Relaxed point defects in BaZn2O3 (Immm)

Each is one defect in a periodic cell, named by the atoms that it adds and removes. Nearby atoms may have rearranged, and its site needn't be the most stable one. Unless it was free, the lattice is the bulk crystal's, which may come from another functional.

One Zn vacancy (Ba24O72Zn47, charge -2), relaxed in r2SCAN:
143
Lattice="0 -8.6206 -10.4695 0 8.6206 -10.4695 10.5935 -8.6206 0" pbc="T T T"
Ba 0.001 0 -20.649
Zn 8.831 -6.548 -18.939
Zn 1.764 -2.072 -18.939
O 8.611 -8.62 -18.827
O 1.983 0 -18.828
O 5.297 -4.31 -18.685
O 0.001 -2.295 -18.04
O 0.001 2.297 -18.041
O 7.047 -6.433 -17.927
O 3.548 -2.187 -17.927
Zn 3.527 -4.302 -17.664
Zn 7.067 -4.318 -17.663
Ba 8.896 -10.658 -15.783
Ba 8.897 -6.582 -15.783
Ba 1.699 -2.038 -15.782
Ba 1.698 2.039 -15.783
O 7.047 -8.62 -15.711
Ba 5.312 -6.451 -15.686
O 0.001 -4.302 -15.693
O 3.533 -4.316 -15.688
O 7.062 -4.304 -15.688
Ba 5.282 -2.168 -15.687
O 3.549 0.001 -15.711
O 0.001 4.302 -15.693
O 0.001 0.001 -15.541
Zn 3.535 -8.62 -13.721
Zn 7.082 -8.62 -13.721
Zn 0.001 -4.29 -13.715
Zn 3.512 -4.299 -13.72
Zn 7.083 -4.321 -13.72
Zn 3.513 0.001 -13.721
Zn 7.059 0 -13.721
Zn 0.001 4.291 -13.715
Zn 0.001 0.001 -13.643
O 7.073 -10.772 -13.452
O 7.073 -6.469 -13.453
O 3.521 -2.151 -13.453
O 3.521 2.152 -13.453
O 3.532 -6.473 -13.434
O 0 -2.191 -13.403
O 7.062 -2.146 -13.434
O 0 2.192 -13.403
O 8.822 -12.944 -12.693
O 5.319 -8.62 -12.734
O 8.819 -8.62 -12.662
O 1.774 -4.323 -12.693
O 5.298 -4.31 -12.731
O 8.822 -4.296 -12.692
O 1.777 0.001 -12.662
O 5.277 0 -12.733
O 1.774 4.324 -12.692
Zn 5.304 -10.783 -12.444
Zn 8.829 -10.79 -12.432
Zn 1.752 -6.482 -12.426
Zn 5.304 -6.457 -12.444
Zn 8.829 -6.451 -12.432
Zn 1.766 -2.169 -12.432
Zn 5.291 -2.163 -12.444
Zn 8.844 -2.138 -12.426
Zn 1.766 2.17 -12.432
Zn 5.291 2.164 -12.444
O 8.828 -15.066 -10.46
Ba 7.072 -12.946 -10.451
O 5.308 -10.784 -10.465
O 8.821 -10.767 -10.454
Ba 3.539 -8.621 -10.508
Ba 7.066 -8.62 -10.459
O 5.308 -6.457 -10.465
O 8.821 -6.474 -10.454
O 1.767 -6.445 -10.461
Ba 3.523 -4.325 -10.45
Ba 7.072 -4.295 -10.451
O 5.287 -2.163 -10.465
O 8.828 -2.174 -10.46
O 1.774 -2.146 -10.454
Ba 3.529 0.001 -10.459
Ba 7.057 0 -10.508
O 1.774 2.147 -10.454
O 5.287 2.164 -10.465
Ba 3.524 4.326 -10.45
O 1.767 6.446 -10.46
Ba 0.001 -4.332 -10.428
Ba 0.001 0.001 -10.44
Ba 0.001 4.332 -10.428
Zn 5.301 -10.782 -8.481
Zn 8.818 -10.784 -8.474
Zn 1.764 -6.548 -8.469
Zn 5.301 -6.459 -8.481
Zn 8.818 -6.457 -8.474
Zn 1.776 -2.163 -8.474
Zn 5.294 -2.161 -8.481
Zn 8.831 -2.072 -8.469
Zn 1.776 2.164 -8.474
Zn 5.294 2.162 -8.481
O 8.79 -12.877 -8.228
O 5.328 -8.62 -8.236
O 8.833 -8.62 -8.204
O 8.79 -4.364 -8.229
O 1.804 -4.256 -8.228
O 5.297 -4.31 -8.215
O 1.761 0.001 -8.203
O 5.266 0 -8.236
O 1.804 4.257 -8.228
O 7.048 -10.757 -7.452
O 7.048 -6.483 -7.452
O 3.548 -6.433 -7.457
O 0.001 -2.151 -7.464
O 7.047 -2.187 -7.458
O 3.547 -2.136 -7.452
O 3.547 2.137 -7.452
O 0.001 2.152 -7.464
Zn 3.584 -8.62 -7.235
Zn 7.067 -8.62 -7.191
Zn 0.001 -4.313 -7.221
Zn 3.527 -4.318 -7.194
Zn 7.068 -4.301 -7.194
Zn 0.001 0.001 -7.184
Zn 3.528 0.001 -7.191
Zn 7.01 0.001 -7.235
Zn 0.001 4.314 -7.221
Ba 8.832 -10.793 -5.218
O 7.064 -8.62 -5.218
Ba 5.283 -6.451 -5.217
Ba 8.832 -6.447 -5.218
O 3.533 -4.304 -5.218
O 7.063 -4.315 -5.219
Ba 1.763 -2.173 -5.218
Ba 5.312 -2.169 -5.217
O 0.001 0 -5.211
O 3.531 0 -5.218
Ba 1.763 2.173 -5.218
Zn 3.513 -4.321 -3.25
Zn 7.083 -4.299 -3.251
Zn 0.001 0 -3.216
O 7.062 -6.474 -2.964
O 0.001 -2.163 -2.988
O 3.532 -2.147 -2.964
O 0.001 2.164 -2.988
O 5.298 -4.31 -2.262
O 8.828 -8.62 -2.241
O 1.768 0 -2.24
Zn 8.844 -6.482 -1.956
Zn 1.752 -2.138 -1.956
